Relaxed structures from a DFT study of S on As's site at the perfect screw dislocation in GaAs (F-43m)

They can include metastable forms and reference structures, such as a clean host or a free molecule. Learned potentials proposed many of the starting structures, and made any amorphous part.

The defect in the dipole's cell (As287Ga288S, charge +1), relaxed in r2SCAN:
576
Lattice="21.2493 -19.6576 2.0034 20.655 19.6576 -2.0062 0 0 16.0337" pbc="T T T"
Ga 30.105 10.234 -0.972
As 27.776 9.467 -0.755
Ga 13.842 6.887 -0.675
As 13.843 9.341 -0.744
As 25.466 6.182 -0.562
Ga 16.158 10.176 -0.595
Ga 23.125 10.261 -0.567
As 16.155 12.632 -0.559
Ga 25.428 13.559 -0.593
As 18.512 6.123 -0.503
Ga 20.822 6.964 -0.486
As 20.811 9.42 -0.528
As 23.114 12.718 -0.506
Ga 18.464 13.474 -0.472
Ga 18.541 3.671 -0.359
As 18.44 15.929 -0.325
Ga 20.739 16.783 -0.296
Ga 40.731 0.399 0.023
As 20.661 19.234 -0.032
Ga 5.79 0.481 0.111
Ga 29.994 0.553 0.301
As 25.694 -3.663 0.387
Ga 14.118 -2.952 0.381
As 5.689 2.922 0.385
Ga 35.98 3.605 0.43
Ga 28.013 -2.814 0.472
As 33.674 2.733 0.602
Ga 8.006 3.694 0.62
As 11.851 -3.881 0.693
As 8.011 6.161 0.734
As 30.404 -6.947 0.839
Ga 11.807 -6.295 0.773
Ga 31.285 6.956 0.906
As 10.334 9.4 0.984
As 31.291 9.414 0.983
As 9.458 -6.968 1.119
Ga 10.333 6.939 1.064
Ga 32.714 -6.147 1.201
As 28.941 6.254 1.217
Ga 12.668 10.172 1.212
As 32.698 -3.663 1.295
As 12.727 2.784 1.33
Ga 28.951 3.833 1.294
Ga 26.616 10.281 1.293
As 15.019 6.089 1.376
Ga 24.303 6.999 1.45
As 17.325 9.377 1.427
As 24.297 9.455 1.422
As 26.615 12.743 1.364
Ga 14.983 13.447 1.43
Ga 7.039 -2.767 1.527
Ga 15.032 3.632 1.521
As 21.992 6.155 1.526
Ga 17.334 6.921 1.477
Ga 19.638 10.216 1.477
As 19.626 12.672 1.527
Ga 21.935 13.514 1.523
As 4.738 -3.637 1.584
Ga 35.032 -2.928 1.584
As 26.663 2.907 1.579
As 10.71 -0.567 1.658
As 19.712 2.85 1.682
Ga 22.014 3.7 1.667
As 21.898 15.968 1.68
As 34.889 -0.483 1.904
Ga 12.944 0.37 1.917
Ga 26.608 0.439 1.899
As 17.504 -0.454 2.023
As 24.34 -0.396 1.983
Ga 2.28 0.445 1.998
Ga 19.796 0.404 1.97
Ga 37.215 0.371 2.005
As 6.956 -0.332 2.095
As 20.005 -16.804 2.293
Ga 22.303 -15.949 2.296
As 22.197 -3.687 2.287
Ga 17.567 -2.903 2.275
Ga 24.501 -2.833 2.326
As 22.285 -13.475 2.449
As 19.933 -6.986 2.423
As 15.267 -3.749 2.403
As 37.166 2.812 2.387
Ga 4.534 3.73 2.405
Ga 17.618 -12.752 2.502
Ga 24.609 -12.668 2.516
As 17.625 -10.293 2.524
Ga 19.919 -9.427 2.518
Ga 15.271 -6.199 2.541
Ga 22.24 -6.132 2.457
As 15.305 -13.585 2.59
As 24.575 -10.211 2.552
As 26.909 -6.902 2.607
As 29.267 -3.627 2.611
Ga 10.608 -2.912 2.612
Ga 26.905 -9.354 2.672
As 9.175 3.013 2.722
Ga 32.477 3.636 2.742
Ga 12.963 -9.473 2.761
As 12.965 -7.025 2.774
Ga 29.246 -6.095 2.785
As 32.476 6.103 2.835
Ga 30.029 0.606 2.906
Ga 30.111 10.25 3.04
Ga 9.075 0.609 3.067
As 11.523 6.108 3.137
As 33.92 -7.034 3.2
Ga 8.286 -6.098 3.189
Ga 11.525 3.64 3.23
As 30.129 3.011 3.251
Ga 13.843 6.916 3.337
Ga 27.781 7.011 3.276
As 13.831 9.377 3.269
As 27.784 9.467 3.27
As 8.313 -3.628 3.362
Ga 31.567 -2.914 3.36
As 25.467 6.188 3.448
Ga 16.153 10.188 3.414
Ga 23.122 10.253 3.442
As 16.144 12.644 3.449
Ga 25.425 13.551 3.408
As 18.505 6.111 3.505
Ga 20.817 6.957 3.521
As 20.808 9.412 3.479
As 23.112 12.709 3.5
Ga 18.456 13.481 3.538
As 36.221 -3.756 3.569
Ga 3.542 -2.83 3.646
As 16.219 2.808 3.585
Ga 25.489 3.734 3.567
Ga 38.522 -2.908 3.696
As 23.186 2.888 3.69
Ga 18.53 3.656 3.65
As 18.425 15.937 3.687
Ga 20.726 16.788 3.718
As 38.454 -0.456 3.946
As 27.911 -0.332 3.88
As 3.383 -0.387 3.987
As 20.961 -0.423 3.998
Ga 16.264 0.37 3.966
Ga 23.239 0.44 3.97
Ga 40.746 0.398 4
As 20.635 19.238 3.994
As 13.935 -0.482 4.069
Ga 5.652 0.44 4.074
Ga 33.899 0.367 4.055
As 23.476 -16.758 4.281
Ga 18.821 -16.006 4.331
As 18.741 -3.736 4.287
Ga 21.037 -2.87 4.265
As 31.665 -0.569 4.313
Ga 18.759 -6.189 4.441
As 25.693 -3.635 4.392
Ga 14.074 -2.924 4.389
Ga 27.997 -2.766 4.448
As 5.707 2.91 4.394
As 18.796 -13.547 4.479
As 25.762 -13.473 4.53
Ga 21.103 -12.705 4.468
As 21.117 -10.248 4.489
Ga 23.425 -9.387 4.545
As 16.452 -7.02 4.525
As 23.415 -6.935 4.479
Ga 35.981 3.63 4.456
Ga 14.143 -12.762 4.643
Ga 16.464 -9.47 4.566
Ga 25.733 -6.091 4.568
As 33.678 2.783 4.643
Ga 28.078 -12.652 4.698
As 14.154 -10.31 4.706
As 28.067 -10.2 4.702
As 11.742 -3.66 4.679
Ga 7.997 3.835 4.679
Ga 11.755 -6.144 4.774
As 7.986 6.257 4.757
Ga 30.4 -9.421 4.934
As 30.411 -6.968 4.852
Ga 31.282 6.939 4.906
As 10.335 9.413 4.993
As 31.292 9.401 4.983
As 9.449 -6.944 5.137
Ga 10.334 6.955 5.07
Ga 32.765 -6.299 5.2
As 28.962 6.163 5.237
As 32.806 -3.884 5.279
Ga 12.664 10.182 5.254
Ga 26.604 10.291 5.299
As 12.72 2.734 5.369
Ga 28.957 3.697 5.353
As 15.013 6.071 5.38
As 17.323 9.373 5.431
As 24.293 9.45 5.431
As 26.599 12.743 5.375
Ga 7.058 -2.809 5.501
Ga 15.029 3.606 5.537
As 21.987 6.156 5.534
Ga 17.329 6.914 5.485
Ga 24.298 6.993 5.46
Ga 19.638 10.215 5.483
As 19.63 12.672 5.53
Ga 14.982 13.443 5.453
Ga 21.941 13.518 5.528
As 4.743 -3.651 5.583
Ga 35.075 -2.959 5.591
As 26.642 2.925 5.589
Ga 9.038 0.556 5.673
As 19.711 2.85 5.687
Ga 22.014 3.703 5.671
As 21.911 15.975 5.681
As 35.139 -0.509 5.933
Ga 19.78 0.401 5.947
Ga 26.744 0.486 5.862
As 17.5 -0.467 5.968
As 6.83 -0.387 6.025
As 24.439 -0.377 5.988
Ga 2.274 0.438 6.048
Ga 37.38 0.372 6.017
Ga 12.849 0.329 6.132
As 20.005 -16.811 6.296
Ga 22.305 -15.961 6.309
As 22.211 -3.678 6.304
Ga 17.561 -2.914 6.265
Ga 24.516 -2.818 6.343
As 15.262 -3.761 6.382
As 37.193 2.808 6.387
Ga 4.529 3.729 6.388
As 22.286 -13.504 6.453
Ga 17.623 -12.736 6.508
Ga 24.597 -12.662 6.527
Ga 19.929 -9.431 6.502
As 19.931 -6.98 6.455
Ga 15.273 -6.212 6.534
Ga 22.241 -6.129 6.461
As 15.313 -13.569 6.612
As 17.624 -10.279 6.556
As 24.59 -10.207 6.557
As 26.902 -6.925 6.609
As 29.225 -3.651 6.589
Ga 12.964 -9.48 6.731
Ga 26.909 -9.381 6.682
As 12.959 -7.027 6.719
As 9.168 2.871 6.653
Ga 29.224 -6.107 6.782
Ga 10.607 -3.014 6.826
Ga 32.432 3.642 6.784
As 31.648 -0.591 6.905
As 32.458 6.106 6.85
Ga 30.11 10.234 7.045
As 10.694 -0.589 7.084
As 11.506 6.102 7.139
Ga 8.266 -6.106 7.21
Ga 31.564 -3.017 7.164
Ga 11.479 3.64 7.205
As 33.913 -7.023 7.27
As 30.124 2.871 7.336
Ga 13.84 6.887 7.342
Ga 27.773 7.021 7.25
As 13.84 9.341 7.273
As 27.779 9.467 7.262
As 8.27 -3.649 7.402
Ga 16.155 10.176 7.422
Ga 25.429 13.559 7.424
As 18.512 6.122 7.514
As 25.467 6.183 7.455
Ga 20.822 6.964 7.531
As 20.811 9.419 7.489
Ga 23.125 10.26 7.45
As 16.154 12.631 7.458
As 23.114 12.718 7.511
Ga 18.463 13.473 7.545
As 36.215 -3.761 7.606
Ga 3.558 -2.824 7.649
As 16.243 2.811 7.601
Ga 25.484 3.728 7.603
Ga 38.513 -2.912 7.72
As 23.177 2.889 7.696
Ga 18.541 3.67 7.657
As 18.439 15.928 7.692
Ga 20.739 16.782 7.721
Ga 33.803 0.325 7.855
Ga 23.23 0.44 7.942
As 38.449 -0.463 8.018
As 3.483 -0.378 8.004
As 20.934 -0.418 7.991
As 27.786 -0.387 7.965
Ga 16.429 0.375 7.97
Ga 40.73 0.397 8.041
As 20.661 19.233 7.986
As 14.187 -0.506 8.056
Ga 5.787 0.483 8.128
As 23.472 -16.766 8.298
Ga 18.834 -15.994 8.336
As 18.724 -3.721 8.298
Ga 21.024 -2.864 8.266
Ga 29.995 0.557 8.317
Ga 18.747 -6.174 8.447
As 25.702 -3.653 8.404
Ga 14.121 -2.955 8.398
As 5.686 2.924 8.401
Ga 35.977 3.604 8.445
As 18.806 -13.54 8.481
As 25.763 -13.471 8.539
Ga 21.112 -12.696 8.463
As 21.108 -10.241 8.506
Ga 23.419 -9.396 8.544
As 16.439 -7.014 8.537
As 23.413 -6.944 8.484
Ga 28.017 -2.806 8.489
Ga 16.443 -9.468 8.574
Ga 25.729 -6.104 8.572
As 33.672 2.732 8.619
Ga 8.003 3.696 8.637
Ga 14.127 -12.748 8.654
Ga 28.072 -12.63 8.743
As 14.126 -10.285 8.721
As 28.075 -10.181 8.732
As 11.853 -3.882 8.709
Ga 11.81 -6.297 8.789
As 8.007 6.163 8.75
Ga 30.41 -9.409 8.949
As 30.404 -6.946 8.856
Ga 31.286 6.956 8.922
As 10.33 9.401 9.003
As 31.297 9.414 9.001
As 9.46 -6.968 9.136
Ga 10.33 6.94 9.081
Ga 32.713 -6.147 9.218
As 28.941 6.256 9.234
Ga 12.664 10.172 9.23
As 32.698 -3.662 9.311
As 12.727 2.784 9.346
Ga 28.951 3.834 9.311
Ga 26.617 10.281 9.309
As 15.018 6.089 9.392
As 17.324 9.376 9.444
As 24.298 9.454 9.438
As 26.616 12.742 9.38
Ga 14.982 13.448 9.448
Ga 7.039 -2.768 9.543
Ga 15.032 3.631 9.537
As 21.992 6.155 9.543
Ga 17.333 6.921 9.494
Ga 24.304 6.999 9.467
Ga 19.637 10.215 9.494
As 19.625 12.671 9.544
Ga 21.934 13.513 9.54
As 4.738 -3.638 9.601
Ga 35.032 -2.928 9.601
As 26.664 2.908 9.597
As 10.712 -0.568 9.675
As 19.712 2.85 9.699
Ga 22.014 3.7 9.684
As 21.899 15.966 9.697
As 34.888 -0.483 9.92
Ga 12.946 0.369 9.933
Ga 26.608 0.441 9.916
As 17.505 -0.458 10.042
As 24.341 -0.394 10
Ga 2.281 0.441 10.022
Ga 19.796 0.404 9.987
Ga 37.214 0.37 10.02
As 6.957 -0.332 10.111
As 20.006 -16.809 10.307
Ga 22.306 -15.956 10.322
As 22.197 -3.688 10.303
Ga 17.571 -2.909 10.293
Ga 24.5 -2.832 10.34
As 15.269 -3.752 10.42
As 37.166 2.812 10.402
Ga 4.534 3.729 10.424
As 22.284 -13.499 10.457
Ga 17.618 -12.747 10.503
Ga 24.595 -12.661 10.533
Ga 19.924 -9.439 10.51
As 19.924 -6.988 10.458
Ga 22.232 -6.137 10.457
As 15.306 -13.587 10.606
As 17.619 -10.288 10.559
As 24.593 -10.203 10.561
As 26.912 -6.902 10.621
Ga 15.277 -6.203 10.554
As 29.269 -3.625 10.628
Ga 10.61 -2.913 10.628
Ga 26.907 -9.356 10.696
As 9.176 3.013 10.738
Ga 12.971 -9.474 10.779
As 12.969 -7.026 10.791
Ga 29.245 -6.094 10.802
Ga 32.477 3.636 10.758
Ga 30.03 0.607 10.922
As 32.477 6.103 10.852
Ga 9.075 0.608 11.083
Ga 30.111 10.25 11.056
As 33.919 -7.034 11.217
Ga 8.287 -6.099 11.204
Ga 11.526 3.64 11.246
As 11.523 6.107 11.153
As 30.129 3.011 11.269
Ga 27.781 7.011 11.293
As 13.831 9.377 11.285
As 27.784 9.467 11.287
As 8.313 -3.628 11.378
Ga 31.568 -2.912 11.378
Ga 13.843 6.916 11.353
Ga 16.153 10.188 11.43
Ga 25.425 13.549 11.424
As 18.505 6.111 11.521
As 25.467 6.188 11.466
Ga 20.817 6.956 11.537
As 20.808 9.412 11.496
Ga 23.122 10.252 11.459
As 16.144 12.644 11.466
As 23.113 12.708 11.516
As 36.221 -3.755 11.586
As 16.219 2.809 11.601
Ga 25.489 3.734 11.584
Ga 18.456 13.482 11.555
Ga 38.522 -2.908 11.713
Ga 3.543 -2.834 11.664
As 23.186 2.889 11.707
Ga 18.53 3.656 11.667
As 18.425 15.938 11.704
Ga 20.727 16.788 11.734
As 27.911 -0.332 11.896
As 38.455 -0.454 11.963
As 3.386 -0.393 12.006
As 20.96 -0.423 12.016
Ga 16.264 0.371 11.982
Ga 23.238 0.441 11.986
Ga 40.748 0.398 12.017
As 20.635 19.239 12.01
As 13.936 -0.482 12.085
Ga 5.654 0.438 12.091
Ga 33.899 0.368 12.072
As 23.477 -16.762 12.307
Ga 18.821 -16.007 12.34
As 18.741 -3.735 12.315
Ga 21.036 -2.87 12.277
As 31.666 -0.568 12.332
As 25.693 -3.636 12.407
Ga 14.075 -2.925 12.404
As 5.711 2.907 12.41
As 18.795 -13.548 12.485
As 25.762 -13.474 12.542
Ga 21.103 -12.707 12.462
As 21.116 -10.25 12.524
Ga 23.423 -9.387 12.541
As 16.452 -7.021 12.547
As 23.414 -6.936 12.486
Ga 18.759 -6.19 12.456
Ga 27.996 -2.766 12.463
Ga 35.982 3.629 12.47
Ga 16.465 -9.471 12.579
Ga 25.731 -6.092 12.578
Ga 14.143 -12.763 12.656
Ga 28.077 -12.654 12.717
As 14.155 -10.31 12.734
As 28.064 -10.201 12.728
As 11.742 -3.661 12.695
As 33.68 2.784 12.66
Ga 8 3.832 12.697
Ga 11.755 -6.145 12.789
As 7.99 6.254 12.773
As 30.411 -6.968 12.87
Ga 31.281 6.939 12.923
Ga 30.397 -9.422 12.957
As 10.337 9.412 13.011
As 31.288 9.4 13.001
Ga 10.337 6.954 13.088
As 9.45 -6.945 13.153
Ga 32.765 -6.298 13.217
As 32.807 -3.883 13.297
As 28.962 6.162 13.255
Ga 12.666 10.182 13.271
Ga 26.603 10.29 13.316
As 12.721 2.734 13.385
Ga 28.957 3.696 13.37
As 15.013 6.071 13.396
As 17.324 9.374 13.447
As 24.292 9.449 13.448
As 26.599 12.742 13.392
Ga 7.059 -2.811 13.517
Ga 17.329 6.915 13.501
Ga 24.297 6.993 13.477
Ga 19.638 10.215 13.499
As 19.63 12.673 13.547
Ga 14.983 13.444 13.47
Ga 21.941 13.518 13.544
As 4.745 -3.654 13.6
Ga 35.077 -2.955 13.608
As 26.641 2.923 13.606
Ga 15.029 3.607 13.553
As 21.986 6.156 13.551
Ga 9.04 0.555 13.689
As 19.711 2.85 13.703
Ga 22.014 3.704 13.687
As 21.911 15.975 13.697
As 35.142 -0.503 13.95
Ga 26.744 0.484 13.879
As 17.498 -0.462 13.987
As 6.832 -0.389 14.041
As 24.438 -0.38 14.005
Ga 19.779 0.402 13.963
Ga 37.384 0.379 14.034
Ga 12.85 0.329 14.148
Ga 2.275 0.436 14.064
As 20.006 -16.807 14.31
Ga 22.303 -15.959 14.333
As 22.209 -3.678 14.32
Ga 17.557 -2.907 14.283
As 15.259 -3.758 14.4
Ga 24.515 -2.821 14.357
As 37.201 2.82 14.403
Ga 4.535 3.723 14.405
As 22.288 -13.483 14.462
Ga 17.62 -12.744 14.507
Ga 24.61 -12.672 14.544
Ga 19.918 -9.433 14.496
As 19.937 -6.986 14.49
Ga 15.268 -6.209 14.548
Ga 22.244 -6.128 14.463
As 15.311 -13.57 14.628
As 17.625 -10.287 14.59
As 24.569 -10.217 14.565
As 26.898 -6.927 14.623
As 29.224 -3.653 14.606
Ga 12.958 -9.479 14.749
Ga 26.904 -9.381 14.708
As 12.955 -7.026 14.737
As 9.171 2.868 14.67
Ga 29.224 -6.109 14.8
Ga 10.607 -3.014 14.842
Ga 32.432 3.641 14.801
As 31.649 -0.592 14.924
As 32.458 6.106 14.867
As 10.696 -0.589 15.099
Ga 8.265 -6.106 15.226
Ga 31.564 -3.017 15.182
Ga 11.481 3.639 15.222
As 11.509 6.101 15.156
As 33.914 -7.023 15.287
Ga 27.772 7.02 15.267
As 8.27 -3.649 15.419
As 30.123 2.869 15.353
As 36.216 -3.76 15.623
As 16.242 2.815 15.618
Ga 25.483 3.727 15.619
Ga 38.514 -2.909 15.737
Ga 3.559 -2.825 15.665
As 23.177 2.888 15.712
Ga 33.805 0.326 15.873
As 38.45 -0.46 16.035
As 3.484 -0.379 16.019
As 20.933 -0.418 16.008
As 27.784 -0.393 15.983
Ga 16.427 0.379 15.987
Ga 23.229 0.439 15.959
As 14.186 -0.504 16.073
As 23.474 -16.765 16.315
As 18.722 -3.717 16.314
Ga 21.023 -2.864 16.283
Ga 18.847 -15.989 16.352
As 18.801 -13.517 16.497
Ga 21.116 -12.727 16.48
S 21.104 -10.24 16.522
As 23.39 -6.947 16.501
Ga 18.736 -6.167 16.462
As 25.77 -13.476 16.556
Ga 16.432 -9.461 16.592
Ga 23.45 -9.389 16.56
As 16.432 -7.009 16.555
Ga 25.728 -6.118 16.59
Ga 14.127 -12.748 16.671
As 14.121 -10.284 16.739
As 28.075 -10.184 16.749
Ga 28.079 -12.633 16.761
Ga 30.413 -9.409 16.966
